Relaxed surfaces of SeTe3Ge4 (R3m)

Miller indices refer to the conventional cell with roughly a = 8.2 Å, c = 10.6 Å. A slab's termination, or an adsorbate's site, needn't be the most stable one. Unless it was free, the lattice is the bulk crystal's, which may come from another functional.

A (10-11) slab (12 Ge, 3 Se and 9 Te atoms), relaxed in r2SCAN+rVV10 with the first 8 atoms held:
24
Lattice="5.961 0 0 -0.2714 5.9548 0 0 0 29.2682" pbc="T T F"
Ge 3.008 0.13 13.079
Ge 5.696 2.944 13.079
Te 2.561 3.249 13.209
Se 5.596 0.349 13.288
Ge 5.696 0.253 15.89
Ge 2.631 3.182 16
Te 2.561 0.396 16.189
Te 5.411 3.379 16.189
Te 2.584 3.226 7.181
Ge 3.106 0.061 7.353
Se 5.674 0.275 7.428
Ge 5.77 2.85 7.353
Ge 5.883 0.075 9.973
Ge 2.749 3.069 10
Te 2.714 0.24 10.084
Te 5.574 3.232 10.084
Te 2.372 3.429 19.113
Se 5.434 0.503 19.226
Ge 2.825 0.312 19.307
Ge 5.506 3.119 19.307
Ge 5.664 0.284 21.77
Ge 2.57 3.24 21.845
Te 2.463 0.475 22.087
Te 5.327 3.473 22.087

A (11-20) slab (12 Ge, 3 Se and 9 Te atoms), relaxed in r2SCAN+rVV10 with the first 12 atoms held:
24
Lattice="5.961 0 0 0.5427 8.6028 0 0 0 26.6218" pbc="T T F"
Ge 5.954 1.854 11.139
Te 3.4 6.465 11.248
Te 3.129 2.164 11.256
Ge 6.226 6.155 11.365
Te 0.007 0.017 13.311
Ge 2.953 4.123 13.311
Se 0.365 4.426 13.311
Ge 3.33 8.347 13.311
Ge 6.226 6.155 15.257
Te 3.129 2.164 15.366
Te 3.4 6.465 15.374
Ge 5.954 1.854 15.483
Te 3.224 2.135 7.12
Ge 5.937 2.127 7.504
Ge 3.021 4.003 9.124
Te 6.227 4.368 9.088
Se 0.184 0.226 9.219
Ge 2.748 0.23 9.228
Se 0.184 0.226 17.403
Ge 2.748 0.23 17.393
Ge 3.021 4.003 17.497
Te 6.227 4.368 17.534
Ge 5.937 2.127 19.118
Te 3.224 2.135 19.502

A (10-11) slab (12 Ge, 3 Se and 9 Te atoms), relaxed in r2SCAN+rVV10 with the first 8 atoms held:
24
Lattice="5.961 0 0 -0.2714 5.9548 0 0 0 29.506" pbc="T T F"
Ge 5.696 0.253 13.079
Ge 2.631 3.182 13.19
Te 2.561 0.396 13.378
Te 5.411 3.379 13.378
Ge 2.737 0.39 16.217
Ge 5.425 3.203 16.217
Te 2.289 3.508 16.347
Se 5.324 0.608 16.427
Te 2.542 0.395 7.427
Te 5.411 3.397 7.427
Ge 2.652 3.162 7.525
Ge 5.781 0.172 7.679
Ge 2.884 0.24 10.257
Se 5.515 0.426 10.302
Ge 5.581 3.063 10.257
Te 2.448 3.357 10.272
Ge 5.499 0.441 19.332
Te 2.34 0.588 19.266
Te 5.209 3.59 19.266
Ge 2.381 3.421 19.448
Ge 2.729 0.445 22.002
Se 5.265 0.665 21.976
Ge 5.369 3.209 22.002
Te 2.219 3.576 22.246

A (10-14) slab (20 Ge, 5 Se and 15 Te atoms), relaxed in r2SCAN+rVV10 with the first 12 atoms held:
40
Lattice="8.236 0 0 0 10.1669 0 0 0 26.5549" pbc="T T F"
Ge 4.118 1.915 11.811
Ge 0 1.793 11.859
Te 4.118 7.001 12.174
Se 0 7.045 12.304
Ge 1.946 8.562 13.141
Ge 6.29 8.562 13.141
Te 2.055 3.658 13.437
Te 6.181 3.658 13.437
Ge 0 5.41 14.333
Ge 4.118 5.288 14.381
Te 0 0.329 14.696
Se 4.118 0.373 14.826
Te 4.118 9.999 7.203
Se 0 9.946 7.463
Ge 1.949 1.223 8.26
Ge 6.287 1.223 8.26
Te 2.072 6.643 8.315
Te 6.164 6.643 8.315
Ge 0 8.189 9.337
Ge 4.118 8.212 9.276
Te 0 3.487 9.68
Se 4.118 3.516 9.825
Ge 2.148 5.048 10.574
Ge 6.088 5.048 10.574
Te 2.068 0.172 10.882
Te 6.168 0.172 10.882
Ge 2.148 1.902 15.68
Ge 6.088 1.902 15.68
Te 2.065 7.214 15.985
Te 6.171 7.214 15.985
Ge 0 8.892 16.925
Ge 4.118 9.042 16.891
Se 0 3.925 17.06
Te 4.118 3.925 17.184
Ge 1.891 5.403 18.07
Ge 6.345 5.403 18.07
Te 2.038 0.647 18.6
Te 6.198 0.647 18.6
Ge 0 2.382 19.225
Ge 4.118 2.245 19.42

A (21-31) slab (16 Ge, 4 Se and 12 Te atoms), relaxed in r2SCAN+rVV10 with the first 12 atoms held:
32
Lattice="5.961 0 0 0.8141 13.5453 0 0 0 24.817" pbc="T T F"
Ge 6.497 9.37 10.933
Ge 2.953 2.676 11.077
Te 3.672 9.63 11.138
Se 0.365 2.964 11.169
Te 3.129 0.185 12.439
Ge 3.33 6.7 12.361
Te 0.55 6.96 12.444
Ge 0.807 13.399 12.456
Ge 0.265 4.02 13.548
Ge 3.496 10.871 13.692
Te 3.4 4.28 13.754
Se 0.908 11.16 13.784
Te 0.434 4.268 7.154
Ge 3.14 4.098 7.35
Te 3.337 1.619 8.466
Se 0.62 8.192 8.716
Ge 3.118 8.225 8.681
Ge 0.112 1.81 8.827
Ge 0.372 5.63 9.501
Te 3.481 5.64 9.662
Te 0.936 12.453 9.856
Ge 3.649 12.321 10.078
Te 3.591 8.33 14.949
Ge 6.255 7.907 14.994
Te 0.299 1.54 15.136
Ge 3.139 1.371 15.413
Ge 0.758 12.368 16.007
Se 0.447 5.462 16.175
Ge 2.995 5.404 16.27
Te 4.045 12.356 16.331
Ge 6.015 3.184 17.357
Te 3.342 3.005 17.684
